Relaxed structures from a DFT study of Sn(tBu)(NMe2)3 adsorbed on hydroxylated α-Al2O3(0001), with 15.3 bridging OH per nm²

They can include metastable forms and reference structures, such as a clean host or a free molecule. Learned potentials proposed many of the starting structures, and made any amorphous part.

The free adsorbate (C10H27N3Sn), relaxed in r2SCAN+rVV10:
41
C10H27N3Sn
Sn 0.175 -0.024 0.012
C -2.035 0.545 1.997
C -1.826 -0.402 0.818
C -2.83 -0.075 -0.287
C -1.982 -1.851 1.266
H -1.949 1.593 1.7
H -3.043 0.401 2.407
H -1.319 0.369 2.802
H -2.728 -0.737 -1.15
H -3.851 -0.191 0.097
H -2.726 0.954 -0.64
H -3.005 -2.011 1.634
H -1.3 -2.106 2.08
H -1.809 -2.559 0.454
C 0.033 -2.279 -2.051
N 0.87 -1.59 -1.095
C 2.256 -1.543 -1.513
H 0.059 -1.832 -3.06
H -1.008 -2.289 -1.722
H 0.353 -3.325 -2.157
H 2.865 -1.037 -0.761
H 2.404 -1.022 -2.474
H 2.653 -2.561 -1.632
C 1.64 -0.498 2.609
N 1.489 0.411 1.496
C 2.702 1.15 1.218
H 0.708 -1.033 2.807
H 1.903 0.051 3.524
H 2.427 -1.254 2.446
H 2.951 1.811 2.061
H 2.575 1.768 0.328
H 3.574 0.494 1.056
C 0.024 1.567 -2.544
N 0.343 1.66 -1.136
C -0.038 2.933 -0.562
H 0.322 0.594 -2.938
H 0.569 2.335 -3.11
H -1.049 1.709 -2.763
H -1.116 3.154 -0.657
H 0.222 2.966 0.499
H 0.499 3.752 -1.06

A slab (Al49C10H48N3O84Sn), relaxed in r2SCAN+rVV10 with the first 35 atoms held:
195
Lattice="12.5758 0 0 -6.2879 10.891 0 0 0 31" pbc="T T F"
Al 0.001 0 5
Al 8.085 1.556 5
Al 3.594 3.112 5
Al -0.897 4.668 5
Al 7.187 6.224 5
Al 2.696 7.78 5
Al -1.796 9.335 5
O 11.002 0.59 5.137
O 1.299 1.069 5.137
O 3.871 1.453 5.137
O 6.511 2.146 5.137
O 9.383 2.625 5.137
O -0.621 3.009 5.137
O 2.019 3.702 5.137
O 4.892 4.181 5.137
O 7.464 4.565 5.137
O -2.472 5.258 5.137
O 0.401 5.737 5.137
O 2.972 6.121 5.137
O 5.612 6.814 5.137
O -4.091 7.293 5.137
O -1.519 7.677 5.137
O 1.121 8.369 5.137
O 3.994 8.848 5.137
O 6.565 9.233 5.137
O -3.37 9.925 5.137
O -0.498 10.404 5.137
O 2.074 10.789 5.137
Al 5.391 1.038 6.002
Al 0.899 2.594 6.002
Al 8.984 4.149 6.002
Al 4.492 5.705 6.002
Al 0.001 7.261 6.002
Al -4.49 8.817 6.002
Al 3.594 10.373 6.002
Al 2.695 0.52 6.28
Al 10.78 2.075 6.283
Al 6.289 3.631 6.281
Al 1.797 5.187 6.281
Al -2.694 6.742 6.28
Al 5.39 8.299 6.28
Al 0.899 9.855 6.281
O 4.276 0.066 7.279
O 6.79 0.56 7.279
O 9.599 0.933 7.281
O -0.217 1.621 7.282
O 2.297 2.114 7.277
O 5.107 2.489 7.279
O 7.869 3.177 7.282
O 10.381 3.67 7.278
O 0.614 4.044 7.28
O 3.377 4.733 7.281
O 5.89 5.227 7.278
O 8.7 5.601 7.276
O -1.114 6.289 7.279
O 1.4 6.782 7.278
O 4.208 7.156 7.279
O 6.97 7.845 7.279
O -3.092 8.338 7.276
O -0.282 8.712 7.278
O 2.479 9.401 7.28
O 4.992 9.896 7.28
O -4.775 10.268 7.279
Al 3.593 3.109 8.15
Al 7.19 6.222 8.146
Al 2.697 7.779 8.149
Al -1.794 9.334 8.147
Al 0 0 8.154
Al 8.089 1.556 8.156
Al -0.899 4.664 8.152
Al 5.391 1.039 8.609
Al 0.889 2.595 8.615
Al 8.983 4.146 8.614
Al 4.489 5.704 8.61
Al -0.002 7.259 8.609
Al -4.493 8.819 8.607
Al 3.594 10.379 8.614
O 8.361 0.12 9.464
O 11.184 0.477 9.484
O 1.113 0.965 9.466
O 3.873 1.676 9.462
O 6.695 2.032 9.471
O 9.196 2.52 9.473
O -0.63 3.229 9.467
O 2.206 3.587 9.466
O 4.706 4.076 9.467
O 7.462 4.789 9.462
O -2.29 5.151 9.463
O 0.215 5.631 9.463
O 2.971 6.343 9.464
O 5.795 6.702 9.465
O 8.298 7.191 9.461
O -1.52 7.9 9.462
O 1.304 8.254 9.468
O 3.807 8.745 9.465
O 6.564 9.456 9.46
O -3.182 9.813 9.462
O -0.683 10.299 9.463
Al 2.699 0.518 10.375
Al 10.774 2.075 10.437
Al 6.292 3.628 10.386
Al 1.797 5.182 10.383
Al -2.694 6.74 10.38
Al 5.391 8.299 10.377
Al 0.9 9.853 10.377
Al 12.559 0.023 10.725
Al 8.07 1.576 10.73
Al 3.573 3.131 10.722
Al -0.921 4.679 10.72
Al 7.16 6.242 10.712
Al 2.674 7.796 10.719
Al -1.816 9.355 10.716
O 0.63 4.203 11.547
O -4.754 10.423 11.549
O 6.935 0.439 11.609
H 4.829 0.595 11.649
O 9.593 1.115 11.6
O -0.416 1.534 11.642
O 2.459 1.992 11.615
O 5.115 2.656 11.572
O 7.661 3.103 11.632
O -2.046 3.569 11.608
H 8.428 3.702 11.648
O 3.173 4.653 11.631
O 6.04 5.112 11.611
H 3.93 5.264 11.648
O 8.698 5.78 11.568
O -1.31 6.215 11.619
O 1.553 6.665 11.616
H -0.557 6.832 11.623
O 4.216 7.325 11.568
O 6.768 7.766 11.625
O -2.938 8.223 11.613
H 7.525 8.377 11.63
O -0.275 8.877 11.567
O 2.276 9.324 11.618
O 5.161 9.771 11.624
H 3.024 9.948 11.627
O -2.215 10.874 11.628
H 0.32 2.167 11.663
H 7.35 0.138 12.421
H 2.887 1.677 12.414
H 6.457 4.819 12.425
H 1.967 6.357 12.426
H -2.52 7.933 12.428
H 5.612 9.432 12.403
H 9.707 1.385 12.526
H 5.275 2.936 12.472
H -1.736 3.421 12.515
H 0.784 4.426 12.463
H 8.81 6.102 12.462
H 4.376 7.603 12.469
H -0.115 9.156 12.468
H -4.542 10.643 12.455
H -2.299 5.718 13.763
H 2.696 10.327 13.782
H 0.454 0.448 13.905
H -0.051 5.615 13.927
H 7.522 1.494 14.047
H 1.32 1.952 14.112
H 9.212 4.367 14.169
H 4.398 10.482 14.152
N -1.312 4.057 14.513
C -2.485 4.927 14.498
C 3.4 10.741 14.513
C 1.064 1.015 14.612
N 9.545 1.298 14.596
H 0.789 4.201 14.602
C -0.097 4.835 14.699
H 1.998 0.463 14.797
C 8.171 1.668 14.915
H 8.098 2.727 15.167
H -2.707 5.393 15.471
H 3.218 10.227 15.472
Sn 11.029 2.318 15.581
H -0.031 5.349 15.673
H 7.764 1.098 15.765
C 0.33 1.236 15.927
H 5.751 10.116 15.947
H 1.42 3.064 16.459
C 6.305 10.792 16.599
C 1.159 2.093 16.884
H -5.328 10.295 16.863
H 2.097 1.573 17.116
N 10.122 2.911 17.323
H -1.51 4.782 17.37
H 12.023 0.029 17.523
H 9.238 1.032 17.626
H 0.638 2.265 17.829
C -1.943 4.048 18.053
C 9.579 1.897 18.2
H 9.823 4.549 18.604
H 8.712 2.286 18.754
H -1.17 3.783 18.795
H 10.304 1.537 18.952

A slab (Al49C10H48N3O84Sn), relaxed in r2SCAN+rVV10 with the first 35 atoms held:
195
Lattice="12.5758 0 0 -6.2879 10.891 0 0 0 31" pbc="T T F"
Al 0.001 0 5
Al 8.085 1.556 5
Al 3.594 3.112 5
Al -0.897 4.668 5
Al 7.187 6.224 5
Al 2.696 7.78 5
Al -1.796 9.335 5
O 11.002 0.59 5.137
O 1.299 1.069 5.137
O 3.871 1.453 5.137
O 6.511 2.146 5.137
O 9.383 2.625 5.137
O -0.621 3.009 5.137
O 2.019 3.702 5.137
O 4.892 4.181 5.137
O 7.464 4.565 5.137
O -2.472 5.258 5.137
O 0.401 5.737 5.137
O 2.972 6.121 5.137
O 5.612 6.814 5.137
O -4.091 7.293 5.137
O -1.519 7.677 5.137
O 1.121 8.369 5.137
O 3.994 8.848 5.137
O 6.565 9.233 5.137
O -3.37 9.925 5.137
O -0.498 10.404 5.137
O 2.074 10.789 5.137
Al 5.391 1.038 6.002
Al 0.899 2.594 6.002
Al 8.984 4.149 6.002
Al 4.492 5.705 6.002
Al 0.001 7.261 6.002
Al -4.49 8.817 6.002
Al 3.594 10.373 6.002
Al 2.695 0.519 6.28
Al 10.78 2.075 6.282
Al 6.289 3.631 6.281
Al 1.796 5.187 6.282
Al -2.694 6.742 6.281
Al 5.39 8.299 6.281
Al 0.899 9.854 6.281
O 4.276 0.065 7.279
O 6.79 0.56 7.279
O 9.598 0.932 7.28
O -0.217 1.621 7.28
O 2.298 2.115 7.277
O 5.107 2.489 7.277
O 7.868 3.177 7.282
O 10.382 3.671 7.279
O 0.614 4.044 7.28
O 3.377 4.733 7.281
O 5.891 5.227 7.279
O 8.699 5.6 7.278
O -1.115 6.289 7.281
O 1.399 6.783 7.28
O 4.207 7.156 7.281
O 6.969 7.845 7.28
O -3.092 8.338 7.277
O -0.283 8.712 7.279
O 2.479 9.4 7.282
O 4.992 9.894 7.28
O -4.776 10.268 7.278
Al 3.594 3.11 8.148
Al 7.188 6.222 8.148
Al -1.795 9.333 8.146
Al 0 0 8.151
Al 8.089 1.555 8.151
Al -0.897 4.667 8.156
Al 2.695 7.778 8.155
Al 5.39 1.038 8.608
Al 0.893 2.596 8.613
Al 8.984 4.148 8.613
Al 4.484 5.707 8.613
Al -0.002 7.258 8.612
Al -4.495 8.818 8.609
Al 3.592 10.374 8.614
O 8.36 0.119 9.466
O 11.185 0.478 9.473
O 1.112 0.963 9.461
O 3.873 1.676 9.458
O 6.695 2.033 9.468
O 9.197 2.519 9.469
O -0.624 3.229 9.465
O 2.204 3.588 9.468
O 4.708 4.076 9.464
O 7.465 4.789 9.466
O -2.292 5.146 9.47
O 0.21 5.629 9.464
O 2.967 6.343 9.469
O 5.793 6.701 9.47
O 8.297 7.189 9.463
O -1.521 7.901 9.463
O 1.302 8.258 9.471
O 3.805 8.744 9.471
O 6.563 9.455 9.465
O -3.186 9.815 9.461
O -0.684 10.301 9.464
Al 2.696 0.517 10.375
Al 10.783 2.078 10.407
Al 6.29 3.629 10.382
Al 1.787 5.179 10.401
Al -2.693 6.737 10.383
Al 5.388 8.299 10.388
Al 0.899 9.851 10.387
Al 12.555 0.023 10.722
Al 8.064 1.575 10.719
Al 3.573 3.131 10.714
Al -0.914 4.675 10.733
Al 7.161 6.245 10.715
Al 2.669 7.793 10.729
Al -1.819 9.357 10.712
O 6.941 0.443 11.616
H 4.824 0.597 11.646
O 9.599 1.096 11.576
O -0.419 1.535 11.633
O 2.457 1.988 11.598
O 5.115 2.654 11.567
O 7.665 3.1 11.626
O -2.042 3.553 11.609
H 8.424 3.71 11.636
O 0.625 4.222 11.581
O 3.181 4.654 11.623
O 6.043 5.109 11.614
H 3.932 5.272 11.631
O 8.697 5.784 11.588
O -1.322 6.209 11.623
O 1.531 6.671 11.6
H -0.559 6.814 11.632
O 4.213 7.322 11.575
O 6.765 7.766 11.63
O -2.955 8.231 11.595
H 7.514 8.386 11.639
O -0.284 8.885 11.572
O 2.27 9.318 11.636
O 5.145 9.778 11.616
O -4.766 10.433 11.566
O -2.218 10.874 11.628
H 0.311 2.177 11.663
H 3.023 9.933 11.657
H 7.36 0.15 12.429
H 2.874 1.676 12.404
H 6.465 4.815 12.426
H -2.576 7.999 12.445
H 5.555 9.488 12.434
H 9.772 1.396 12.468
H 5.284 2.925 12.469
H -1.708 3.368 12.503
H 0.78 4.462 12.51
H 8.809 6.169 12.457
H 1.847 6.367 12.454
H 4.372 7.598 12.477
H -0.14 9.188 12.468
H -4.606 10.717 12.466
H -1.469 7.105 13.719
H 8.938 2.964 13.819
H 2.778 3.357 13.783
H 3.081 5.615 14.012
H 1.226 2.574 14.07
H 9.328 4.65 14.052
H 10.803 1.259 14.154
H 0.041 7.719 14.346
C 1.924 3.315 14.466
C 9.45 3.66 14.494
N 1.297 4.635 14.485
N -1.711 3.323 14.595
C -1.014 7.577 14.592
H 1.846 6.659 14.744
H -1.459 8.573 14.737
C 2.292 5.662 14.775
C 11.041 1.929 14.992
H -0.502 1.73 15.279
H -3.328 6.392 15.424
H 2.277 2.982 15.455
H 8.919 3.629 15.461
Sn -0.48 4.685 15.529
H 10.403 1.646 15.844
H 2.785 5.545 15.753
C -1.209 6.737 15.846
C -2.683 6.711 16.243
H -2.993 7.725 16.529
H 0.687 7.311 16.786
C -0.382 7.286 17.009
H -2.872 6.059 17.099
H -0.698 8.316 17.222
N -0.075 3.74 17.308
H 1.951 4.274 17.38
H 10.481 3.24 17.587
H -0.524 6.701 17.921
C 1.123 4.047 18.055
C -1.196 3.448 18.174
H 1.425 3.184 18.666
H 1.008 4.902 18.744
H -0.992 2.557 18.787
H -1.433 4.269 18.875

A slab (Al49C10H48N3O84Sn), relaxed in r2SCAN+rVV10 with the first 35 atoms held:
195
Lattice="12.5758 0 0 -6.2879 10.891 0 0 0 31" pbc="T T F"
Al 0.001 0 5
Al 8.085 1.556 5
Al 3.594 3.112 5
Al -0.897 4.668 5
Al 7.187 6.224 5
Al 2.696 7.78 5
Al -1.796 9.335 5
O 11.002 0.59 5.137
O 1.299 1.069 5.137
O 3.871 1.453 5.137
O 6.511 2.146 5.137
O 9.383 2.625 5.137
O -0.621 3.009 5.137
O 2.019 3.702 5.137
O 4.892 4.181 5.137
O 7.464 4.565 5.137
O -2.472 5.258 5.137
O 0.401 5.737 5.137
O 2.972 6.121 5.137
O 5.612 6.814 5.137
O -4.091 7.293 5.137
O -1.519 7.677 5.137
O 1.121 8.369 5.137
O 3.994 8.848 5.137
O 6.565 9.233 5.137
O -3.37 9.925 5.137
O -0.498 10.404 5.137
O 2.074 10.789 5.137
Al 5.391 1.038 6.002
Al 0.899 2.594 6.002
Al 8.984 4.149 6.002
Al 4.492 5.705 6.002
Al 0.001 7.261 6.002
Al -4.49 8.817 6.002
Al 3.594 10.373 6.002
Al 2.696 0.519 6.281
Al 10.78 2.075 6.281
Al 6.289 3.632 6.281
Al 1.797 5.187 6.281
Al -2.695 6.742 6.282
Al 5.391 8.298 6.281
Al 0.898 9.854 6.28
O 4.275 0.064 7.282
O 6.788 0.558 7.277
O 9.598 0.933 7.279
O -0.215 1.621 7.281
O 2.298 2.115 7.279
O 5.107 2.487 7.278
O 7.869 3.176 7.28
O 10.382 3.671 7.279
O 0.615 4.044 7.279
O 3.375 4.733 7.28
O 5.89 5.227 7.278
O 8.699 5.6 7.281
O -1.116 6.288 7.282
O 1.398 6.783 7.278
O 4.207 7.157 7.277
O 6.971 7.845 7.281
O -3.093 8.338 7.279
O -0.284 8.712 7.28
O 2.478 9.401 7.279
O 4.993 9.894 7.278
O -4.774 10.268 7.279
Al 3.596 3.111 8.15
Al 2.696 7.778 8.146
Al -6.284 10.888 8.149
Al 8.084 1.555 8.15
Al -0.898 4.666 8.151
Al 7.186 6.222 8.159
Al -1.796 9.332 8.153
Al 5.388 1.038 8.612
Al 0.898 2.593 8.61
Al 8.977 4.152 8.614
Al 4.491 5.705 8.611
Al -0.007 7.261 8.612
Al -4.492 8.812 8.614
Al 3.591 10.375 8.609
O 8.36 0.121 9.46
O 11.191 0.477 9.465
O 1.114 0.964 9.468
O 3.867 1.673 9.463
O 6.697 2.031 9.468
O 9.2 2.522 9.465
O -0.619 3.232 9.464
O 2.202 3.587 9.471
O 4.7 4.07 9.458
O 7.457 4.786 9.462
O -2.292 5.14 9.477
O 0.217 5.63 9.463
O 2.972 6.344 9.463
O 5.794 6.705 9.464
O 8.294 7.184 9.472
O -1.524 7.899 9.467
O 1.302 8.258 9.468
O 3.806 8.747 9.462
O 6.566 9.455 9.466
O -3.187 9.811 9.471
O -0.685 10.301 9.469
Al 2.697 0.514 10.385
Al 10.783 2.074 10.377
Al 6.287 3.632 10.395
Al 1.8 5.184 10.382
Al -2.707 6.733 10.407
Al 5.392 8.293 10.381
Al 0.899 9.857 10.382
Al 12.556 0.017 10.719
Al 8.068 1.582 10.72
Al 3.574 3.127 10.719
Al -0.918 4.689 10.721
Al 7.161 6.227 10.739
Al 2.67 7.802 10.713
Al -1.818 9.35 10.724
O 9.616 1.09 11.547
O 6.954 0.444 11.624
H 4.822 0.602 11.648
O -0.414 1.54 11.631
O 2.453 1.997 11.619
H 0.347 2.146 11.645
O 5.115 2.641 11.56
O 7.659 3.098 11.624
O -2.018 3.546 11.635
O 0.627 4.214 11.572
O 3.183 4.655 11.628
O 6.011 5.106 11.577
H 3.951 5.256 11.611
O 8.699 5.773 11.589
O -1.305 6.218 11.613
O 1.554 6.666 11.611
H -0.554 6.835 11.619
O 4.206 7.34 11.571
O 6.757 7.76 11.638
O -2.947 8.225 11.61
O -0.274 8.881 11.572
O 2.275 9.323 11.627
O 5.148 9.778 11.619
H 3.029 9.937 11.636
O -4.768 10.436 11.573
O -2.217 10.874 11.632
H 8.379 3.75 11.661
H 7.522 8.36 11.656
H 7.39 0.125 12.419
H 2.876 1.696 12.427
H -1.536 3.203 12.393
H 1.972 6.378 12.426
H -2.567 7.904 12.43
H 5.583 9.479 12.422
H 9.804 1.308 12.458
H 5.318 2.915 12.453
H 0.784 4.506 12.47
H 6.199 4.901 12.51
H 8.761 5.986 12.535
H 4.336 7.681 12.455
H -0.118 9.161 12.473
H -4.611 10.722 12.472
H 4.261 5.921 13.825
H 9.394 2.674 13.891
H 7.802 1.968 14.022
H 4.163 3.684 14.007
H -1.758 6.689 14.002
H 5.755 6.83 14.037
H -3.6 8.295 14.161
H -2.06 4.995 14.273
N 5.881 4.781 14.476
C 5.138 6.04 14.471
C 8.737 2.118 14.565
H 5.527 2.707 14.593
N 8.844 6.236 14.576
C 4.992 3.652 14.727
C -2.294 5.991 14.654
H 9.189 1.135 14.762
C -4.036 7.625 14.913
H 7.464 7.796 14.915
Sn 7.654 4.84 15.526
H 4.79 6.359 15.465
H 4.54 3.641 15.732
H -1.88 6.097 15.671
C 8.546 2.863 15.877
H -3.646 7.927 15.896
H -1.945 3.531 15.957
H 6.619 1.923 16.351
C 9.886 3.045 16.588
C 7.593 2.11 16.806
H 10.281 2.057 16.859
H 8.031 1.134 17.053
H 5.193 5.08 17.335
N 7.177 5.76 17.299
H 9.791 3.621 17.511
H -3.415 6.37 17.625
H 7.434 2.645 17.745
C 5.984 5.385 18.022
C 8.256 6.126 18.188
H 5.602 6.238 18.603
H 6.144 4.559 18.738
H 7.991 7.015 18.78
H 8.516 5.332 18.911

A slab (Al49C10H48N3O84Sn), relaxed in r2SCAN+rVV10 with the first 35 atoms held:
195
Lattice="12.5758 0 0 -6.2879 10.891 0 0 0 31" pbc="T T F"
Al 0.001 0 5
Al 8.085 1.556 5
Al 3.594 3.112 5
Al -0.897 4.668 5
Al 7.187 6.224 5
Al 2.696 7.78 5
Al -1.796 9.335 5
O 11.002 0.59 5.137
O 1.299 1.069 5.137
O 3.871 1.453 5.137
O 6.511 2.146 5.137
O 9.383 2.625 5.137
O -0.621 3.009 5.137
O 2.019 3.702 5.137
O 4.892 4.181 5.137
O 7.464 4.565 5.137
O -2.472 5.258 5.137
O 0.401 5.737 5.137
O 2.972 6.121 5.137
O 5.612 6.814 5.137
O -4.091 7.293 5.137
O -1.519 7.677 5.137
O 1.121 8.369 5.137
O 3.994 8.848 5.137
O 6.565 9.233 5.137
O -3.37 9.925 5.137
O -0.498 10.404 5.137
O 2.074 10.789 5.137
Al 5.391 1.038 6.002
Al 0.899 2.594 6.002
Al 8.984 4.149 6.002
Al 4.492 5.705 6.002
Al 0.001 7.261 6.002
Al -4.49 8.817 6.002
Al 3.594 10.373 6.002
Al 2.696 0.519 6.28
Al 10.779 2.075 6.281
Al 6.289 3.631 6.281
Al 1.798 5.187 6.281
Al -2.694 6.742 6.281
Al 5.39 8.298 6.281
Al 0.899 9.855 6.281
O 4.274 0.064 7.278
O 6.789 0.559 7.277
O 9.597 0.933 7.28
O -0.217 1.622 7.28
O 2.296 2.116 7.277
O 5.106 2.489 7.277
O 7.87 3.178 7.278
O 10.383 3.671 7.278
O 0.615 4.046 7.28
O 3.377 4.732 7.282
O 5.89 5.226 7.28
O 8.7 5.601 7.28
O -1.114 6.289 7.282
O 1.4 6.783 7.28
O 4.209 7.156 7.279
O 6.97 7.844 7.282
O -3.092 8.338 7.28
O -0.282 8.711 7.278
O 2.479 9.4 7.281
O 4.992 9.894 7.278
O -4.775 10.268 7.279
Al 0.001 -0.001 8.147
Al -1.793 9.336 8.148
Al 8.084 1.557 8.154
Al 3.595 3.108 8.152
Al -0.898 4.667 8.151
Al 7.187 6.22 8.154
Al 2.698 7.778 8.151
Al 5.39 1.04 8.612
Al 0.897 2.596 8.61
Al 8.977 4.149 8.613
Al 4.491 5.702 8.613
Al 0 7.264 8.612
Al -4.494 8.815 8.61
Al 3.587 10.374 8.612
O 8.357 0.12 9.465
O 11.188 0.477 9.465
O 1.11 0.966 9.464
O 3.862 1.672 9.451
O 6.7 2.04 9.459
O 9.197 2.522 9.465
O -0.621 3.234 9.465
O 2.202 3.589 9.472
O 4.704 4.072 9.469
O 7.462 4.786 9.468
O -2.287 5.145 9.47
O 0.214 5.634 9.469
O 2.972 6.346 9.464
O 5.796 6.7 9.471
O 8.297 7.186 9.466
O -1.519 7.899 9.465
O 1.302 8.258 9.474
O 3.81 8.745 9.466
O 6.566 9.456 9.467
O -3.192 9.812 9.472
O -0.69 10.295 9.46
Al 2.694 0.52 10.375
Al 10.779 2.075 10.379
Al 6.286 3.622 10.405
Al 1.799 5.187 10.384
Al -2.695 6.74 10.381
Al 5.393 8.295 10.386
Al 0.896 9.857 10.4
Al 12.552 0.02 10.716
Al 8.059 1.567 10.728
Al 3.579 3.131 10.724
Al -0.92 4.69 10.723
Al 7.166 6.238 10.726
Al 2.674 7.804 10.72
Al -1.817 9.353 10.716
O 9.616 1.097 11.548
O 6.912 0.45 11.574
H 4.846 0.6 11.59
O -0.418 1.542 11.629
O 2.456 1.995 11.615
H 0.332 2.161 11.646
O 5.112 2.667 11.555
O 7.67 3.089 11.643
O -2.04 3.554 11.615
O 0.622 4.213 11.574
O 3.17 4.661 11.625
O 6.041 5.112 11.607
H 3.934 5.263 11.641
O 8.71 5.765 11.569
O -1.32 6.212 11.633
O 1.553 6.67 11.617
O 4.215 7.325 11.571
O 6.768 7.764 11.633
O -2.946 8.22 11.6
O -0.286 8.889 11.591
O 2.275 9.322 11.624
O 5.15 9.777 11.619
H 3.011 9.957 11.642
O -4.771 10.448 11.584
O -2.207 10.887 11.624
H 8.425 3.702 11.653
H -0.567 6.828 11.658
H 7.524 8.374 11.656
H 2.912 1.691 12.403
H -1.628 3.256 12.429
H 6.414 4.781 12.427
H 1.974 6.37 12.427
H -2.538 7.915 12.413
H 5.579 9.478 12.424
H 7.044 0.227 12.511
H 9.779 1.357 12.453
H 5.273 2.62 12.511
H 0.776 4.502 12.473
H 8.876 6.025 12.474
H 4.383 7.604 12.471
H -0.126 9.231 12.473
H -4.671 10.814 12.463
H -2.917 9.839 13.673
H 9.123 0.073 13.934
H 3.529 3.737 13.852
H 1.753 8.906 13.966
H 8.219 1.588 14.11
H 5.704 4.48 14.252
H 3.021 2.143 14.404
H -1.857 8.617 14.366
C 8.365 0.591 14.534
N 5.101 2.498 14.499
H 7.035 3.346 14.54
N 0.833 10.716 14.465
C 3.716 2.96 14.602
C -2.704 9.275 14.582
H 0.175 8.725 14.737
C 1.099 9.306 14.75
C 6.011 3.594 14.823
H -3.568 8.63 14.796
H 2.124 0.528 15.314
Sn 5.515 0.696 15.431
H 8.762 0.7 15.554
H 3.464 3.372 15.594
H 1.584 9.14 15.725
C -2.43 10.168 15.784
H 6.004 3.88 15.885
C 2.585 0.029 16.168
H -4.435 10.198 16.552
H -1.034 8.801 16.785
H 2.75 0.774 16.951
C -1.962 9.343 16.983
N 6.287 1.32 17.23
H -2.731 8.599 17.228
H 1.462 10.712 17.346
H 4.781 2.762 17.48
H -1.807 9.963 17.869
C 7.163 0.468 18
C 5.454 2.143 18.078
H 7.871 1.072 18.587
H 6.068 2.822 18.688
H 0.339 10.711 18.715
H 4.833 1.557 18.78
